Relaxed point defects in Cu10Hg3Zn2Sn5S20 (C2)

Each is one defect in a periodic cell, named by the atoms that it adds and removes. Nearby atoms may have rearranged, and its site needn't be the most stable one. Unless it was free, the lattice is the bulk crystal's, which may come from another functional.

One interstitial Zn atom (Cu30Hg9S60Sn15Zn7), relaxed in r2SCAN:
121
Lattice="6.1089 -8.263 -0.001 6.1089 8.263 -0.001 -0.2059 0 24.6154" pbc="T T T"
Hg 6.118 -5.519 0.009
Hg 6.118 -0.004 0.011
Hg 6.125 5.488 0.001
S 4.095 -4.052 0.594
S 10.205 -1.312 0.577
S 4.092 1.455 0.595
Cu 8.549 -2.744 1.248
Cu 8.548 2.769 1.235
Cu 2.439 0.013 1.253
S 6.833 -6.928 2.017
S 6.835 -1.421 2.009
S 6.834 4.082 2.01
Sn 4.867 -2.758 2.512
Sn 10.979 -0.024 2.492
Sn 4.862 2.746 2.514
S 9 1.316 2.948
S 9 -4.171 2.981
S 2.89 -1.418 2.985
Cu 7.299 -5.492 3.747
Cu 7.299 0.013 3.742
Cu 7.302 5.512 3.744
S 5.646 -4.057 4.43
S 5.626 1.42 4.418
S 5.628 6.93 4.407
Hg 9.752 2.699 4.948
Hg 9.698 -2.769 5.015
Hg 3.586 -0.02 5.02
S 7.706 4.139 5.539
S 7.682 -1.297 5.586
S 1.563 1.453 5.592
Cu 6.074 -2.774 6.301
Cu 6.072 2.713 6.273
Cu 6.056 8.234 6.253
S 4.334 -1.465 6.998
S 10.447 1.312 6.959
S 4.32 4.014 6.971
Sn 2.403 -2.879 7.459
Sn 8.481 -0.017 7.496
Sn 2.331 2.724 7.525
S 6.572 6.753 7.936
S 6.537 -4.117 8.111
S 6.567 1.387 8.09
Cu 4.82 -5.515 8.732
Cu 4.828 -0.004 8.713
Cu 4.83 5.441 8.697
S 9.13 -1.517 9.291
S 3.044 -4.221 9.419
S 3.03 1.27 9.369
Zn 1.204 -0.156 9.635
Zn 7.286 -2.761 9.918
Zn 7.292 2.681 9.918
S 5.346 -7.321 10.12
S 5.353 -1.445 10.437
S 5.383 3.983 10.393
Cu 3.654 -2.805 11.146
Cu 9.609 -0.109 11.06
Cu 3.541 2.723 11.106
S 8.165 -3.918 11.703
S 1.71 -1.351 11.694
S 7.965 1.348 11.738
Sn 5.753 -4.963 11.893
Zn 5.988 -7.951 12.222
Sn 5.995 -0.019 12.318
Sn 6 5.321 12.308
S 4.056 1.376 12.897
S 10.336 -1.326 12.952
S 3.768 -3.857 13.149
Cu 2.248 0.071 13.537
Cu 8.403 2.714 13.544
Cu 8.365 -2.711 13.576
S 6.574 -6.806 14.128
S 6.651 -1.386 14.228
S 6.61 4.028 14.25
Zn 4.725 2.718 14.717
Zn 4.729 -2.648 14.803
Zn 10.941 0.087 14.89
S 9.001 -4.156 15.227
S 2.832 -1.35 15.295
S 8.985 1.303 15.275
Cu 7.212 -5.378 15.938
Cu 7.194 0.039 15.95
Cu 7.21 5.523 15.91
S 5.451 1.439 16.547
S 5.462 -4.035 16.555
S 5.493 6.923 16.59
Sn 9.668 -2.746 17.11
Sn 3.516 0.068 17.134
Sn 9.674 2.786 17.094
S 7.694 -1.423 17.639
S 1.544 1.4 17.625
S 7.689 4.083 17.629
Cu 5.961 -8.214 18.362
Cu 5.949 -2.707 18.363
Cu 5.953 2.775 18.35
S 4.319 -1.237 19.032
S 10.438 1.513 19.029
S 4.335 4.246 19.039
Hg 2.327 -2.738 19.613
Hg 8.441 0.023 19.62
Hg 2.308 2.79 19.637
S 6.374 -4.026 20.197
S 6.388 1.462 20.185
S 6.391 6.981 20.19
Cu 4.73 -5.46 20.888
Cu 4.73 0.051 20.886
Cu 4.739 5.556 20.883
S 3.016 -4.14 21.639
S 9.13 -1.392 21.635
S 3.016 1.369 21.638
Sn 7.151 -2.732 22.11
Sn 1.046 0.015 22.107
Sn 7.155 2.768 22.096
S 5.184 -6.909 22.601
S 5.18 -1.395 22.606
S 5.184 4.102 22.596
Cu 3.482 -2.72 23.383
Cu 9.592 0.029 23.375
Cu 3.481 2.786 23.385
S 7.919 -4.044 24.019
S 1.811 -1.287 24.024
S 7.922 1.463 24.011

One interstitial Zn atom (Cu30Hg9S60Sn15Zn7, charge -2), loosely relaxed in r2SCAN:
121
Lattice="6.1089 -8.263 -0.001 6.1089 8.263 -0.001 -0.2059 0 24.6154" pbc="T T T"
Hg 6.117 5.484 0.009
S 3.773 -3.96 0.275
S 10.256 -1.241 0.64
S 4.268 1.282 0.661
Cu 8.495 2.743 1.151
Cu 2.615 -0.159 1.277
Cu 8.583 -2.604 1.387
Zn 7.077 -4.95 1.673
S 6.819 4.067 2.023
S 6.902 -1.301 2.162
S 0.983 1.125 2.314
Sn 5.246 -3.243 2.353
Sn 4.876 2.699 2.532
Sn 11.028 0.056 2.56
S 3.15 -1.73 2.879
S 9.059 1.443 2.993
S 2.997 4.091 3.266
Cu 7.396 5.51 3.73
Cu 7.336 0.17 3.836
Cu 7.39 -5.466 4.145
S 5.606 1.469 4.518
S 5.692 6.933 4.451
S 5.745 -4.027 4.813
Hg 3.703 -0.264 4.779
Hg 9.8 2.872 4.982
Hg 9.754 -2.614 5.202
S 7.669 4.225 5.632
S 7.676 -1.211 5.688
S 1.734 1.309 5.778
Cu 6.03 2.793 6.327
Cu 6.057 8.254 6.312
Cu 6.077 -2.626 6.531
S 10.433 1.324 7.018
S 4.281 -1.366 7.085
S 4.311 4.075 7.117
Sn 2.33 -2.738 7.534
Sn 8.453 0.057 7.595
Sn 2.346 2.738 7.612
S 6.511 1.446 8.142
S 6.514 6.918 8.145
S 6.56 -4.096 8.236
Cu 4.792 -5.489 8.732
Cu 4.774 0.075 8.786
Cu 4.777 5.563 8.792
S 9.097 -1.422 9.445
S 9.102 4.068 9.39
S 2.992 1.328 9.502
Zn 1.1 0.011 9.922
Zn 7.211 2.787 9.924
Zn 7.222 -2.726 9.987
S 5.326 -6.936 10.455
S 5.324 -1.411 10.468
S 5.327 4.089 10.482
Cu 3.548 -2.734 11.089
Cu 9.677 0.025 11.144
Cu 3.559 2.8 11.18
S 1.806 -1.35 11.706
S 7.915 1.413 11.702
S 7.919 -4.087 11.77
Sn 5.995 -5.502 12.306
Sn 5.998 0.026 12.312
Sn 5.999 5.528 12.318
S 4.068 -4.101 12.859
S 10.192 -1.345 12.923
S 4.083 1.409 12.931
Cu 8.447 -2.717 13.546
Cu 2.322 0.028 13.485
Cu 8.441 2.785 13.478
S 6.671 -6.925 14.16
S 6.663 -1.401 14.166
S 6.676 4.096 14.16
Zn 4.763 -2.72 14.63
Zn 10.902 0.024 14.704
Zn 4.793 2.79 14.701
S 2.89 -1.42 15.183
S 9.008 1.325 15.165
S 2.903 4.076 15.234
Cu 7.213 -5.479 15.878
Cu 7.224 0.063 15.866
Cu 7.22 5.562 15.855
S 5.446 -4.077 16.376
S 5.489 1.457 16.485
S 5.485 6.941 16.487
Sn 3.53 0.08 17.015
Sn 9.666 2.766 17.031
Sn 9.67 -2.719 17.087
S 7.7 4.096 17.536
S 7.707 -1.376 17.564
S 1.565 1.358 17.598
Cu 5.869 -2.6 18.095
Cu 5.95 -8.235 18.308
Cu 5.97 2.815 18.292
S 4.29 -1.185 18.926
S 10.34 1.408 18.905
S 4.334 4.251 18.994
Hg 2.264 -2.654 19.515
Hg 2.183 2.939 19.631
S 6.184 -4.022 19.804
Hg 8.381 -0.115 19.76
S 6.396 1.5 20.105
S 6.331 6.977 20.164
Cu 4.681 -5.485 20.71
Cu 4.647 0.2 20.735
Cu 4.675 5.518 20.892
S 2.943 -4.152 21.444
S 2.948 1.491 21.594
S 8.999 -1.557 21.675
Sn 0.991 0.098 22.048
Sn 6.866 -2.995 22.053
Sn 7.134 2.743 22.081
S 5.028 -6.975 22.445
S 5.043 -1.248 22.41
S 5.164 4.071 22.609
Cu 3.327 -2.591 23.095
Cu 9.473 -0.066 23.353
Cu 3.585 2.643 23.484
Hg 5.607 -4.879 23.772
S 1.719 -1.203 23.955
S 7.826 1.385 23.969
S 8.176 -4.328 24.56
Hg 5.963 -0.414 24.57

One interstitial Zn atom (Cu30Hg9S60Sn15Zn7, charge -1, atomic moments summing to 0.7 μB), loosely relaxed in r2SCAN:
121
Lattice="6.1089 -8.263 -0.001 6.1089 8.263 -0.001 -0.2059 0 24.6154" pbc="T T T"
Hg 6.121 -5.517 0.014
Hg 6.12 -0.01 0.011
Hg 6.127 5.483 0.001
S 4.099 -4.048 0.601
S 10.209 -1.308 0.569
S 4.096 1.456 0.584
Cu 8.55 -2.737 1.235
Cu 8.549 2.771 1.239
Cu 2.444 0.019 1.259
S 6.833 -6.926 2.018
S 6.835 -1.424 2.008
S 6.832 4.082 2.013
Sn 4.866 -2.761 2.526
Sn 10.979 -0.026 2.493
Sn 4.861 2.738 2.513
S 9.003 1.317 2.949
S 8.996 -4.178 2.955
S 2.894 -1.413 2.99
Cu 7.302 0.01 3.744
Cu 7.302 -5.49 3.755
Cu 7.305 5.515 3.751
S 5.641 -4.065 4.435
S 5.623 1.411 4.411
S 5.626 6.93 4.403
Hg 9.689 -2.783 5.001
Hg 9.743 2.682 4.978
Hg 3.581 -0.027 5.051
S 7.711 4.14 5.54
S 7.685 -1.311 5.574
S 1.564 1.452 5.591
Cu 6.078 -2.784 6.309
Cu 6.078 2.701 6.267
Cu 6.058 8.227 6.257
S 4.32 4.014 6.926
S 4.334 -1.478 7.004
S 10.45 1.303 6.968
Sn 2.393 -2.882 7.48
Sn 8.487 -0.043 7.497
Sn 2.342 2.726 7.529
S 6.569 6.761 7.943
S 6.544 -4.123 8.115
S 6.582 1.36 8.059
Cu 4.828 -5.52 8.749
Cu 4.839 -0.011 8.718
Cu 4.828 5.432 8.677
S 9.145 -1.524 9.299
S 3.03 1.262 9.347
S 3.052 -4.221 9.422
Zn 1.222 -0.164 9.667
Zn 7.295 -2.762 9.93
Zn 7.275 2.677 9.893
S 5.351 -7.328 10.126
S 5.344 3.866 10.248
S 5.365 -1.445 10.445
Cu 9.601 -0.101 11.067
Cu 3.544 2.704 11.107
Cu 3.629 -2.778 11.157
S 8.17 -3.924 11.712
S 1.778 -1.29 11.667
S 7.956 1.369 11.724
Sn 5.767 -5 11.91
Zn 5.988 -8.036 12.23
Sn 5.993 0.005 12.319
Sn 5.953 5.263 12.29
S 4.063 1.394 12.919
S 10.243 -1.208 13.02
S 3.774 -3.869 13.142
Cu 2.246 0.081 13.523
Cu 8.391 2.711 13.542
Cu 8.4 -2.686 13.574
S 6.572 -6.794 14.115
S 6.641 -1.383 14.222
S 6.639 3.964 14.352
Zn 4.75 2.721 14.742
Zn 4.719 -2.64 14.784
Zn 10.922 0.105 14.879
S 8.998 -4.158 15.23
S 2.82 -1.348 15.289
S 8.98 1.321 15.301
Cu 7.199 -5.378 15.918
Cu 7.188 0.044 15.942
Cu 7.197 5.536 15.913
S 5.454 -4.027 16.55
S 5.442 1.422 16.579
S 5.494 6.942 16.597
Sn 9.676 -2.737 17.09
Sn 3.508 0.053 17.131
Sn 9.659 2.81 17.094
S 7.694 -1.424 17.634
S 1.542 1.403 17.618
S 7.685 4.11 17.665
Cu 5.959 -8.203 18.363
Cu 5.945 -2.705 18.355
Cu 5.953 2.783 18.352
S 4.317 -1.238 19.041
S 10.436 1.527 19.032
S 4.331 4.26 19.035
Hg 2.335 -2.739 19.627
Hg 8.45 0.026 19.589
Hg 2.317 2.789 19.608
S 6.38 -4.024 20.192
S 6.393 1.465 20.187
S 6.394 6.993 20.194
Cu 4.732 -5.449 20.885
Cu 4.733 0.058 20.883
Cu 4.741 5.567 20.876
S 9.128 -1.382 21.628
S 3.015 1.376 21.632
S 3.023 -4.138 21.662
Sn 7.155 -2.727 22.097
Sn 1.048 0.023 22.107
Sn 7.159 2.767 22.095
S 5.187 -6.901 22.604
S 5.182 -1.394 22.603
S 5.187 4.108 22.591
Cu 3.483 -2.708 23.396
Cu 9.592 0.038 23.37
Cu 3.484 2.792 23.376
S 7.918 -4.04 24.009
S 1.809 -1.279 24.03
S 7.919 1.465 24.016
